Relaxed surfaces of Ti4ZnGa3 (Fmmm)

Miller indices refer to the conventional cell with roughly a = 5.7 Å, b = 7.8 Å, c = 11.3 Å. A slab's termination, or an adsorbate's site, needn't be the most stable one. Unless it was free, the lattice is the bulk crystal's, which may come from another functional.

A (010) slab (9 Ga, 12 Ti and 3 Zn atoms), relaxed in RPBE with the first 12 atoms held:
24
Lattice="5.7093 0 0 -2.8546 5.7026 0 0 0 24.6089" pbc="T T F"
Ti 1.423 1.422 6.17
Ti 4.286 1.422 6.17
Ti -1.431 4.28 6.17
Ti 1.431 4.28 6.17
Ga 0 0 8.079
Zn 2.855 0 8.085
Ga 2.855 2.825 8.073
Ga 0 2.877 8.073
Ti 1.427 1.425 10.064
Ti 4.282 1.425 10.064
Ti -1.427 4.278 10.064
Ti 1.427 4.278 10.064
Ga 0 2.824 12.047
Ga 2.855 2.878 12.047
Zn 0 0 12.053
Ga 2.855 0 12.052
Ti 1.432 1.429 14.077
Ti 4.277 1.429 14.077
Ti -1.423 4.274 14.077
Ti 1.423 4.274 14.077
Ga 0 0 15.905
Ga 2.855 2.848 15.939
Ga 0 2.855 15.939
Zn 2.855 0 15.964

A (010) slab with OH added as an adsorbate (18 Ga, 1 H, 1 O, 24 Ti and 6 Zn atoms), relaxed in RPBE with the first 24 atoms held:
50
Lattice="2.8546 5.7026 0 -8.5639 5.7026 0 0 0 24.6089" pbc="T T F"
Zn -5.709 5.703 6.147
Zn 0 5.703 6.147
Ga 0 0 6.206
Ga -2.855 2.849 6.173
Ga 0 2.854 6.173
Ga -2.855 5.703 6.206
Ga -5.709 8.552 6.173
Ga -2.855 8.556 6.173
Ti -1.432 1.428 8.036
Ti -4.287 4.274 8.036
Ti -1.423 4.274 8.036
Ti 1.423 4.274 8.036
Ti -7.132 7.131 8.036
Ti -4.287 7.131 8.036
Ti -1.423 7.131 8.036
Ti -4.277 9.977 8.036
Zn 0 0 10.064
Ga 0 2.826 10.064
Ga -2.855 2.877 10.064
Ga -5.709 5.703 10.064
Zn -2.855 5.703 10.064
Ga 0 5.703 10.064
Ga -2.855 8.529 10.064
Ga -5.709 8.579 10.064
Ti -4.278 4.267 12.043
Ti -7.141 7.138 12.043
Ti -4.277 7.133 12.038
Ti -4.287 9.975 12.038
Ti -1.43 1.429 12.058
Ti -1.425 4.274 12.058
Ti 1.425 4.278 12.054
Ti -1.425 7.127 12.055
Ga -8.559 5.704 14.035
Zn -5.709 5.702 13.971
Ga -2.86 5.702 14.035
Zn 0 5.703 14.047
Ga -5.704 8.531 14.037
Ga -2.86 8.578 14.037
Ga -2.862 2.827 14.051
Ga 0.007 2.876 14.051
Ti -1.411 1.426 15.947
Ti -4.304 4.297 15.937
Ti -1.443 4.277 15.947
Ti 1.444 4.28 15.945
Ti -7.115 7.109 15.936
Ti -4.297 7.111 15.933
Ti -1.444 7.126 15.944
Ti -4.268 9.997 15.933
O -5.708 5.704 17.086
H -5.708 5.705 18.062

A (010) slab with OH added as an adsorbate (18 Ga, 1 H, 1 O, 24 Ti and 6 Zn atoms), relaxed in RPBE with the first 24 atoms held:
50
Lattice="2.8546 5.7026 0 -8.5639 5.7026 0 0 0 24.6089" pbc="T T F"
Zn -5.709 5.703 6.147
Zn 0 5.703 6.147
Ga 0 0 6.206
Ga -2.855 2.849 6.173
Ga 0 2.854 6.173
Ga -2.855 5.703 6.206
Ga -5.709 8.552 6.173
Ga -2.855 8.556 6.173
Ti -1.432 1.428 8.036
Ti -4.287 4.274 8.036
Ti -1.423 4.274 8.036
Ti 1.423 4.274 8.036
Ti -7.132 7.131 8.036
Ti -4.287 7.131 8.036
Ti -1.423 7.131 8.036
Ti -4.277 9.977 8.036
Zn 0 0 10.064
Ga 0 2.826 10.064
Ga -2.855 2.877 10.064
Ga -5.709 5.703 10.064
Zn -2.855 5.703 10.064
Ga 0 5.703 10.064
Ga -2.855 8.529 10.064
Ga -5.709 8.579 10.064
Ti -1.433 1.436 12.042
Ti 1.422 4.272 12.039
Ti -7.131 7.133 12.039
Ti -4.276 9.969 12.042
Ti -4.281 4.273 12.061
Ti -1.43 4.279 12.055
Ti -4.279 7.126 12.055
Ti -1.429 7.132 12.061
Ga 0 0 13.981
Ga 0.006 2.882 14.041
Zn -5.713 5.702 14.03
Zn 0.004 5.703 14.029
Ga -5.715 8.523 14.041
Ga -2.846 2.823 14.052
Ga -2.855 5.703 14.054
Ga -2.863 8.582 14.052
Ti -1.4 1.406 15.939
Ti -4.292 4.274 15.947
Ti 1.447 4.294 15.937
Ti -7.157 7.11 15.937
Ti -1.418 7.131 15.947
Ti -4.309 9.999 15.939
Ti -1.42 4.279 15.95
Ti -4.289 7.127 15.951
O 0.001 0.001 17.103
H 0.001 0.002 18.078
